Relaxed crystal structures

Sr3O(O2)3 (P63/mcm), relaxed in r2SCAN:
{"group": "P6_3/mcm", "cell": {"a": 7.417, "c": 6.424}, "sites": [["Sr", "6g", 0.2848, 0, 0.25], ["O", "2b", 0, 0, 0], ["O", "12k", 0.368, 0, 0.6409]]}

Sr3O(O2)3 (P-1), relaxed in r2SCAN:
{"group": "P-1", "cell": {"a": 6.627, "b": 6.597, "c": 7.545, "alpha": 88.9, "beta": 109.43, "gamma": 106.51}, "sites": [["Sr", "2i", 0.5338, 0.2328, 0.1452], ["Sr", "2i", 0.1407, 0.5646, 0.2915], ["Sr", "2i", 0.7263, 0.8643, 0.4592], ["O", "2i", 0.4861, 0.5472, 0.5827], ["O", "2i", 0.0818, 0.8382, 0.724], ["O", "2i", 0.0801, 0.7404, 0.5468], ["O", "2i", 0.5909, 0.1649, 0.8457], ["O", "2i", 0.6377, 0.0576, 0.6997], ["O", "2i", 0.1601, 0.3449, 0.0054], ["O", "2i", 0.252, 0.3761, 0.8698]]}

Sr3O(O2)3 (P-1), relaxed in r2SCAN:
{"group": "P-1", "cell": {"a": 4.267, "b": 3.84, "c": 20.624, "alpha": 89.09, "beta": 85, "gamma": 119.02}, "sites": [["Sr", "2i", 0.6842, 0.4123, 0.0763], ["Sr", "2i", 0.0765, 0.9413, 0.2276], ["Sr", "2i", 0.4432, 0.7622, 0.3811], ["O", "2i", 0.1734, 0.0055, 0.0054], ["O", "2i", 0.5584, 0.8401, 0.16], ["O", "2i", 0.2029, 0.5141, 0.1438], ["O", "2i", -0.0661, 0.3597, 0.3084], ["O", "2i", 0.586, 0.3477, 0.2991], ["O", "2i", 0.3282, 0.1891, 0.4589], ["O", "2i", 0.0281, 1.0065, 0.4297]]}

Sr3O(O2)3 (C2/m), relaxed in r2SCAN:
{"group": "C2/m", "cell": {"a": 4.981, "b": 4.983, "c": 23.303, "beta": 92.66}, "sites": [["Sr", "4i", 0.1721, 0, 0.142], ["Sr", "4i", 0.2344, 0, 0.4281], ["Sr", "4i", 0.2968, 0, 0.7158], ["O", "4i", 0.0961, 0, 0.0168], ["O", "4i", 0.1967, 0, 0.2525], ["O", "4i", 0.2097, 0, 0.3164], ["O", "4i", 0.2587, 0, 0.5399], ["O", "4i", 0.2725, 0, 0.6039], ["O", "4i", 0.3224, 0, 0.8274], ["O", "4i", 0.3339, 0, 0.8918]]}

Sr3O(O2)3 (P21/c), relaxed in r2SCAN:
{"group": "P2_1/c", "cell": {"a": 44.338, "b": 3.71, "c": 7.343, "beta": 88.14}, "sites": [["Sr", "4e", 0.036, 0.8173, 0.1121], ["Sr", "4e", 0.1081, 0.3173, 0.8362], ["Sr", "4e", 0.1802, 0.8173, 0.5603], ["Sr", "4e", 0.2522, 0.3171, 0.2843], ["Sr", "4e", 0.3243, 0.818, 0.0082], ["Sr", "4e", 0.3961, 0.3185, 0.7324], ["O", "4e", 0.0511, 0.18, 0.8307], ["O", "4e", 0.0209, 0.32, 0.8934], ["O", "4e", 0.1232, 0.68, 0.5549], ["O", "4e", 0.093, 0.82, 0.6175], ["O", "4e", 0.1953, 0.18, 0.2789], ["O", "4e", 0.1651, 0.32, 0.3416], ["O", "4e", 0.2673, 0.6801, 0.003], ["O", "4e", 0.2371, 0.8199, 0.0656], ["O", "4e", 0.3394, 0.1797, 0.7264], ["O", "4e", 0.3093, 0.3209, 0.7899], ["O", "4e", 0.4113, 0.6841, 0.4518], ["O", "4e", 0.3807, 0.8136, 0.5109], ["O", "4e", 0.4735, -0.0381, 0.8542], ["O", "4e", 0.4597, 0.1436, 0.7489]]}

Sr3O(O2)3 (C2/m), relaxed in r2SCAN:
{"group": "C2/m", "cell": {"a": 7.702, "b": 12.845, "c": 6.405, "beta": 90.48}, "sites": [["Sr", "4i", 0.1592, 0, 0.2512], ["Sr", "8j", 0.1622, 0.343, 0.2502], ["O", "4i", 0.1479, 0, 0.6379], ["O", "4i", 0.1667, 0, 0.8671], ["O", "4i", 0.4751, 0, 0.4004], ["O", "8j", 0.1372, 0.2972, 0.6502], ["O", "8j", 0.1839, 0.3367, 0.8546]]}

Sr3O(O2)3 (C2/m), relaxed in r2SCAN:
{"group": "C2/m", "cell": {"a": 4.997, "b": 4.999, "c": 92.591, "beta": 91.11}, "sites": [["Sr", "4i", 0.2565, 0, 0.018], ["Sr", "4i", 0.7694, 0, 0.0541], ["Sr", "4i", 0.2824, 0, 0.0902], ["Sr", "4i", 0.7954, 0, 0.1263], ["Sr", "4i", 0.3083, 0, 0.1623], ["Sr", "4i", 0.8213, 0, 0.1984], ["Sr", "4i", 0.3343, 0, 0.2345], ["Sr", "4i", 0.8472, 0, 0.2706], ["Sr", "4i", 0.3602, 0, 0.3066], ["Sr", "4i", 0.8732, 0, 0.3427], ["Sr", "4i", 0.3862, 0, 0.3788], ["Sr", "4i", 0.8993, 0, 0.4145], ["O", "4i", 0.7536, 0, 0.01], ["O", "4i", 0.7594, 0, 0.0261], ["O", "4i", 0.2665, 0, 0.0461], ["O", "4i", 0.2723, 0, 0.0622], ["O", "4i", 0.7795, 0, 0.0821], ["O", "4i", 0.7853, 0, 0.0982], ["O", "4i", 0.2925, 0, 0.1182], ["O", "4i", 0.2983, 0, 0.1343], ["O", "4i", 0.8054, 0, 0.1543], ["O", "4i", 0.8112, 0, 0.1704], ["O", "4i", 0.3184, 0, 0.1904], ["O", "4i", 0.3242, 0, 0.2065], ["O", "4i", 0.8314, 0, 0.2265], ["O", "4i", 0.8371, 0, 0.2425], ["O", "4i", 0.3443, 0, 0.2625], ["O", "4i", 0.3501, 0, 0.2786], ["O", "4i", 0.8573, 0, 0.2986], ["O", "4i", 0.8631, 0, 0.3147], ["O", "4i", 0.3703, 0, 0.3347], ["O", "4i", 0.3761, 0, 0.3508], ["O", "4i", 0.8838, 0, 0.3707], ["O", "4i", 0.8886, 0, 0.3868], ["O", "4i", 0.3971, 0, 0.4068], ["O", "4i", 0.4016, 0, 0.423], ["O", "4i", 0.941, 0, 0.4457], ["O", "4i", 1.0989, 0, 0.4557], ["O", "4i", 0.6042, 0, 0.4782], ["O", "4i", 0.7483, 0, 0.4888]]}

Sr3O(O2)3 (C2), relaxed in r2SCAN:
{"group": "C2", "cell": {"a": 7.68, "b": 3.894, "c": 11.335, "beta": 121.41}, "sites": [["Sr", "4c", 0.0263, 0.52, 0.1838], ["Sr", "2b", 0, 0.3474, 0.5], ["O", "2a", 0, 0.0283, 0], ["O", "4c", 0.1752, 0.7996, 0.0584], ["O", "4c", 0.1097, 0.0139, 0.3524], ["O", "4c", 0.9185, 0.8477, 0.3305]]}

Sr3O(O2)3 (C2/m), relaxed in r2SCAN+rVV10:
{"group": "C2/m", "cell": {"a": 4.977, "b": 4.98, "c": 89.603, "beta": 90.58}, "sites": [["Sr", "4i", 0.2534, 0, 0.0185], ["Sr", "4i", 0.7601, 0, 0.0555], ["Sr", "4i", 0.2668, 0, 0.0925], ["Sr", "4i", 0.7735, 0, 0.1295], ["Sr", "4i", 0.2803, 0, 0.1665], ["Sr", "4i", 0.787, 0, 0.2035], ["Sr", "4i", 0.2937, 0, 0.2405], ["Sr", "4i", 0.8005, 0, 0.2775], ["Sr", "4i", 0.3072, 0, 0.3145], ["Sr", "4i", 0.8139, 0, 0.3515], ["Sr", "4i", 0.3206, 0, 0.3885], ["Sr", "4i", 0.8271, 0, 0.4251], ["O", "4i", 0.7518, 0, 0.0102], ["O", "4i", 0.7549, 0, 0.0268], ["O", "4i", 0.2586, 0, 0.0472], ["O", "4i", 0.2616, 0, 0.0638], ["O", "4i", 0.7653, 0, 0.0842], ["O", "4i", 0.7683, 0, 0.1008], ["O", "4i", 0.272, 0, 0.1212], ["O", "4i", 0.2751, 0, 0.1378], ["O", "4i", 0.7788, 0, 0.1582], ["O", "4i", 0.7818, 0, 0.1748], ["O", "4i", 0.2855, 0, 0.1952], ["O", "4i", 0.2885, 0, 0.2118], ["O", "4i", 0.7922, 0, 0.2322], ["O", "4i", 0.7952, 0, 0.2488], ["O", "4i", 0.299, 0, 0.2692], ["O", "4i", 0.302, 0, 0.2858], ["O", "4i", 0.8057, 0, 0.3062], ["O", "4i", 0.8087, 0, 0.3228], ["O", "4i", 0.3124, 0, 0.3432], ["O", "4i", 0.3155, 0, 0.3598], ["O", "4i", 0.8194, 0, 0.3802], ["O", "4i", 0.822, 0, 0.3967], ["O", "4i", 0.3276, 0, 0.4172], ["O", "4i", 0.3273, 0, 0.434], ["O", "4i", 0.8745, 0, 0.457], ["O", "4i", 0.0776, 0, 0.4645], ["O", "4i", 0.5544, 0, 0.4833], ["O", "4i", 0.761, 0, 0.4904]]}

Sr3O(O2)3 (P21/m), relaxed in r2SCAN:
{"group": "P2_1/m", "cell": {"a": 9.466, "b": 4.957, "c": 12.551, "beta": 109.03}, "sites": [["Sr", "2e", -0.0025, 0.25, 0.1804], ["Sr", "2e", 0.0139, 0.25, 0.5988], ["Sr", "2e", 0.3286, 0.25, 0.9453], ["Sr", "2e", 0.3488, 0.25, 0.4536], ["Sr", "2e", 0.633, 0.25, 0.2931], ["Sr", "2e", 0.6922, 0.25, 0.8173], ["O", "2e", 0.0786, 0.25, 0.8041], ["O", "2e", 0.0788, 0.25, 0.4089], ["O", "2e", 0.2985, 0.25, 0.647], ["O", "2e", 0.3133, 0.25, 0.2468], ["O", "2e", 0.3716, 0.25, 0.153], ["O", "2e", 0.4078, 0.25, 0.7602], ["O", "2e", 0.5983, 0.25, 0.5957], ["O", "2e", 0.616, 0.25, 0.9974], ["O", "2e", 0.6462, 0.25, 0.4962], ["O", "2e", 0.7087, 0.25, 0.1166], ["O", "2e", 0.9142, 0.25, 0.3751], ["O", "2e", 0.9171, 0.25, 0.7584], ["O", "4f", 0.0731, 0.001, 0.0191]]}
